Relaxed structures from a DFT study of an adlayer of C6H6 on Si-terminated C54-TiSi2(111)

They can include metastable forms and reference structures, such as a clean host or a free molecule. Learned potentials proposed many of the starting structures, and made any amorphous part.

A slab (36 C, 36 H, 48 Si and 24 Ti atoms), relaxed in rev-vdW-DF2 with the first 30 atoms held:
144
Lattice="11.8869 0 0 -3.2621 11.4608 0 0 0 27.5" pbc="T T F"
Si 0.07 2.651 6
Si 6.014 2.651 6
Si 2.945 6.471 6
Si 8.889 6.471 6
Si -0.123 10.292 6
Si 5.82 10.292 6
Si 3.042 1.896 6.934
Si 8.986 1.896 6.934
Si -0.026 5.716 6.934
Si 5.917 5.716 6.934
Si 2.849 9.536 6.934
Si 8.792 9.536 6.934
Ti 5.072 0.384 7.256
Ti 11.016 0.384 7.256
Ti 2.004 4.204 7.256
Ti 7.947 4.204 7.256
Ti -1.065 8.024 7.256
Ti 4.879 8.024 7.256
Ti -0.968 3.448 8.19
Ti 4.975 3.448 8.19
Ti 1.907 7.269 8.19
Ti 7.85 7.269 8.19
Ti -1.162 11.089 8.19
Ti 4.782 11.089 8.19
Si 1.062 1.936 8.512
Si 7.005 1.936 8.512
Si 3.937 5.757 8.512
Si 9.88 5.757 8.512
Si 0.868 9.577 8.512
Si 6.812 9.577 8.512
Si 3.995 1.205 9.441
Si 9.946 1.17 9.449
Si 0.934 4.99 9.45
Si 6.87 5.026 9.441
Si -2.142 8.846 9.44
Si 3.809 8.81 9.45
Si 2.927 3.412 9.738
Si 8.822 3.441 9.696
Si 5.802 7.232 9.737
Si -0.19 7.261 9.696
Si 2.685 11.081 9.696
Si 8.677 11.053 9.738
Si -0.175 2.65 10.515
Si 2.7 6.47 10.514
Si 5.575 10.29 10.513
Si 5.88 2.606 10.651
Si 8.754 6.426 10.651
Si -0.257 10.246 10.651
Ti 7.662 8.81 10.95
Ti 1.913 1.169 10.95
Ti 4.787 4.99 10.95
Ti 7.944 1.139 11.052
Ti -1.068 4.96 11.051
Ti 1.807 8.78 11.051
Ti 4.816 0.436 11.843
Ti 7.69 4.257 11.842
Ti -1.322 8.077 11.843
Ti 11.273 0.527 12
Ti 2.261 4.348 12
Ti 5.136 8.168 12
Si 9.618 2.709 12.38
Si 0.606 6.529 12.38
Si 3.481 10.349 12.383
Si 4.838 3.128 12.724
Si 7.712 6.949 12.723
Si -1.298 10.768 12.725
Si 0.573 2.795 12.775
Si 3.447 6.616 12.775
Si 6.32 10.437 12.774
Si 2.895 2.002 13.159
Si 5.769 5.822 13.159
Si 8.644 9.643 13.159
H 7.019 3.484 13.882
H -1.993 7.304 13.88
H 0.884 11.124 13.882
H 10.638 1.077 14.113
H 1.627 4.897 14.113
H 4.502 8.718 14.116
C 10.287 2.166 14.153
C 1.275 5.986 14.153
C 4.15 9.807 14.156
C 5.947 3.418 14.282
C 8.822 7.238 14.281
C -0.189 11.058 14.283
H 8.341 0.269 14.354
C -0.37 3.02 14.429
H -0.671 4.088 14.352
C 2.505 6.841 14.429
H 2.203 7.909 14.353
C 5.38 10.662 14.431
C 2.638 0.988 14.782
C 5.512 4.808 14.782
C 8.387 8.629 14.781
H 1.531 0.959 14.917
H 4.405 4.779 14.917
H 7.28 8.6 14.917
H 5.905 1.334 15.119
H 8.251 2.144 15.133
H 8.78 5.154 15.118
H -0.762 5.964 15.132
H -0.229 8.975 15.12
H 2.116 9.783 15.14
C 9.323 2.253 15.294
C 0.31 6.073 15.293
C 3.188 9.893 15.299
C 5.982 2.397 15.37
C 8.857 6.217 15.369
C -0.153 10.038 15.371
C 0.196 2.816 15.795
C 3.07 6.636 15.796
C 5.948 10.458 15.796
H 1.246 3.032 15.997
H 4.12 6.852 15.998
H 6.999 10.674 15.996
C 3.221 1.346 16.111
C 6.096 5.166 16.111
C 8.972 8.986 16.11
H 3.345 2.394 16.389
H 6.22 6.214 16.389
H -2.79 10.034 16.388
C 9.804 2.41 16.548
C 0.79 6.229 16.548
C 9.058 6.607 16.649
C 3.671 10.05 16.553
C 6.183 2.788 16.65
C 0.046 10.429 16.651
C -0.656 2.523 16.804
C 2.217 6.343 16.804
C 5.098 10.164 16.805
C 3.501 0.363 16.997
C 6.375 4.183 16.997
C 9.251 8.002 16.995
H 6.227 2.033 17.442
H 9.109 2.444 17.392
H 9.103 5.853 17.44
H 0.095 6.263 17.391
H 0.091 9.674 17.443
H 2.977 10.083 17.398
H -0.289 2.445 17.83
H 2.584 6.264 17.83
H 5.467 10.086 17.831
H 3.863 0.613 17.998
H 6.737 4.433 17.997
H -2.272 8.252 17.996

A slab (36 C, 36 H, 48 Si and 24 Ti atoms), relaxed in rev-vdW-DF2 with the first 30 atoms held:
144
Lattice="11.8869 0 0 -3.2621 11.4608 0 0 0 27.5" pbc="T T F"
Si 0.07 2.651 6
Si 6.014 2.651 6
Si 2.945 6.471 6
Si 8.889 6.471 6
Si -0.123 10.292 6
Si 5.82 10.292 6
Si 3.042 1.896 6.934
Si 8.986 1.896 6.934
Si -0.026 5.716 6.934
Si 5.917 5.716 6.934
Si 2.849 9.536 6.934
Si 8.792 9.536 6.934
Ti 5.072 0.384 7.256
Ti 11.016 0.384 7.256
Ti 2.004 4.204 7.256
Ti 7.947 4.204 7.256
Ti -1.065 8.024 7.256
Ti 4.879 8.024 7.256
Ti -0.968 3.448 8.19
Ti 4.975 3.448 8.19
Ti 1.907 7.269 8.19
Ti 7.85 7.269 8.19
Ti -1.162 11.089 8.19
Ti 4.782 11.089 8.19
Si 1.062 1.936 8.512
Si 7.005 1.936 8.512
Si 3.937 5.757 8.512
Si 9.88 5.757 8.512
Si 0.868 9.577 8.512
Si 6.812 9.577 8.512
Si 9.932 1.181 9.45
Si 6.87 5.016 9.441
Si -2.135 8.845 9.438
Si 3.994 1.192 9.454
Si 0.939 4.996 9.461
Si 3.829 8.842 9.48
Si 2.92 3.401 9.743
Si 8.821 3.445 9.717
Si 5.802 7.216 9.699
Si -0.189 7.266 9.716
Si 2.701 11.081 9.736
Si 8.668 11.053 9.726
Si -0.179 2.627 10.488
Si 2.732 6.486 10.508
Si 5.686 10.327 10.451
Si 5.882 2.597 10.676
Si 8.762 6.42 10.668
Si -0.254 10.246 10.689
Ti 4.779 4.979 10.939
Ti 7.672 8.795 10.91
Ti 1.892 1.149 10.952
Ti 7.949 1.105 11.101
Ti -1.062 4.942 11.068
Ti 1.836 8.79 11.099
Ti 4.818 0.435 11.871
Ti 7.666 4.275 11.857
Ti -1.359 8.089 11.865
Ti 5.126 8.176 11.9
Ti 11.148 0.495 11.976
Ti 2.225 4.355 11.997
Si 0.564 6.527 12.421
Si 9.561 2.7 12.453
Si 3.416 10.288 12.64
Si 4.778 3.142 12.73
Si 7.657 6.97 12.714
Si -1.408 10.737 12.737
Si 0.48 2.792 12.757
Si 3.376 6.712 12.787
Si 5.992 10.498 12.843
Si 2.836 2 13.156
Si 5.698 5.864 13.158
Si 8.465 9.686 13.159
H 6.939 3.518 13.903
H -2.081 7.393 13.915
H 0.761 11.068 13.908
H 1.593 4.994 14.207
C 1.221 6.072 14.221
H 10.518 1.182 14.263
C 10.21 2.274 14.264
C 5.864 3.453 14.297
H -0.68 4.172 14.314
C 8.728 7.286 14.291
H 2.122 8.025 14.344
C -0.312 11.051 14.307
C -0.408 3.099 14.44
H 8.246 0.465 14.463
C 2.44 6.96 14.451
H 4.262 8.95 14.519
C 3.957 10.029 14.524
C 5.241 10.852 14.615
C 2.545 1 14.778
C 5.424 4.849 14.78
C 8.239 8.664 14.781
H 1.435 0.996 14.898
H 4.315 4.828 14.901
H 7.13 8.609 14.899
H 5.83 1.376 15.149
H 8.736 5.2 15.121
H -0.806 6.039 15.223
H -0.395 8.985 15.172
H 8.214 2.375 15.319
C 5.892 2.441 15.392
C 9.294 2.47 15.43
C 0.265 6.183 15.367
C 8.776 6.264 15.376
C -0.327 10.05 15.412
H 2.02 10.106 15.668
C 3.101 10.233 15.726
C 0.203 2.949 15.793
C 3.025 6.8 15.816
H 1.268 3.134 15.944
C 5.914 10.717 15.934
H 4.078 7.023 15.997
H 6.982 10.918 16.033
C 3.114 1.362 16.114
C 5.994 5.214 16.113
C 8.797 9.033 16.119
H 3.281 2.409 16.373
H 6.116 6.265 16.385
H 8.895 10.082 16.4
C 0.758 6.393 16.609
C 9.829 2.675 16.655
C 6.077 2.84 16.672
C 8.944 6.657 16.659
C -0.165 10.454 16.693
C -0.619 2.747 16.848
C 2.186 6.533 16.843
C 3.702 10.424 16.924
C 3.326 0.386 17.025
C 6.262 4.238 17.01
C 9.089 8.057 17.008
C 5.149 10.51 17.033
H 6.125 2.088 17.465
H 9.171 2.769 17.524
H 8.999 5.904 17.451
H 0.073 6.44 17.461
H -0.155 9.709 17.494
H 3.099 10.487 17.835
H -0.213 2.712 17.862
H 2.566 6.49 17.866
H 3.673 0.638 18.03
H 6.612 4.497 18.013
H 9.43 8.317 18.013
H 5.611 10.48 18.023

A slab (48 Si and 24 Ti atoms), relaxed in rev-vdW-DF2 with the first 30 atoms held:
72
Lattice="11.8869 0 0 -3.2621 11.4608 0 0 0 27.5" pbc="T T F"
Si 0.07 2.651 6
Si 6.014 2.651 6
Si 2.945 6.471 6
Si 8.889 6.471 6
Si -0.123 10.292 6
Si 5.82 10.292 6
Si 3.042 1.896 6.934
Si 8.986 1.896 6.934
Si -0.026 5.716 6.934
Si 5.917 5.716 6.934
Si 2.849 9.536 6.934
Si 8.792 9.536 6.934
Ti 5.072 0.384 7.256
Ti 11.016 0.384 7.256
Ti 2.004 4.204 7.256
Ti 7.947 4.204 7.256
Ti -1.065 8.024 7.256
Ti 4.879 8.024 7.256
Ti -0.968 3.448 8.19
Ti 4.975 3.448 8.19
Ti 1.907 7.269 8.19
Ti 7.85 7.269 8.19
Ti -1.162 11.089 8.19
Ti 4.782 11.089 8.19
Si 1.062 1.936 8.512
Si 7.005 1.936 8.512
Si 3.937 5.757 8.512
Si 9.88 5.757 8.512
Si 0.868 9.577 8.512
Si 6.812 9.577 8.512
Si 3.997 1.211 9.458
Si 9.941 1.211 9.458
Si 0.929 5.031 9.458
Si 6.873 5.031 9.458
Si -2.14 8.851 9.458
Si 3.804 8.851 9.458
Si 2.92 3.453 9.735
Si 8.864 3.453 9.735
Si -0.149 7.272 9.734
Si 5.795 7.273 9.735
Si 2.726 11.093 9.735
Si 8.67 11.093 9.735
Si -0.049 2.703 10.538
Si 5.894 2.702 10.538
Si 2.826 6.523 10.539
Si 8.767 6.523 10.539
Si -0.242 10.343 10.538
Si 5.701 10.344 10.538
Ti 1.992 1.184 11.129
Ti 7.935 1.184 11.128
Ti -1.077 5.005 11.127
Ti 4.868 5.005 11.127
Ti 1.799 8.825 11.128
Ti 7.742 8.825 11.127
Ti 10.868 0.449 11.899
Ti 4.925 0.45 11.899
Ti 1.855 4.27 11.9
Ti 7.801 4.27 11.898
Ti -1.212 8.09 11.899
Ti 4.731 8.09 11.899
Si 3.808 2.752 12.261
Si 9.751 2.751 12.26
Si 0.741 6.573 12.26
Si 6.687 6.573 12.261
Si -2.331 10.391 12.262
Si 3.614 10.392 12.261
Si 0.198 2.607 12.898
Si 6.144 2.607 12.897
Si 3.077 6.424 12.898
Si 9.024 6.421 12.898
Si 0.004 10.249 12.897
Si 5.949 10.247 12.897
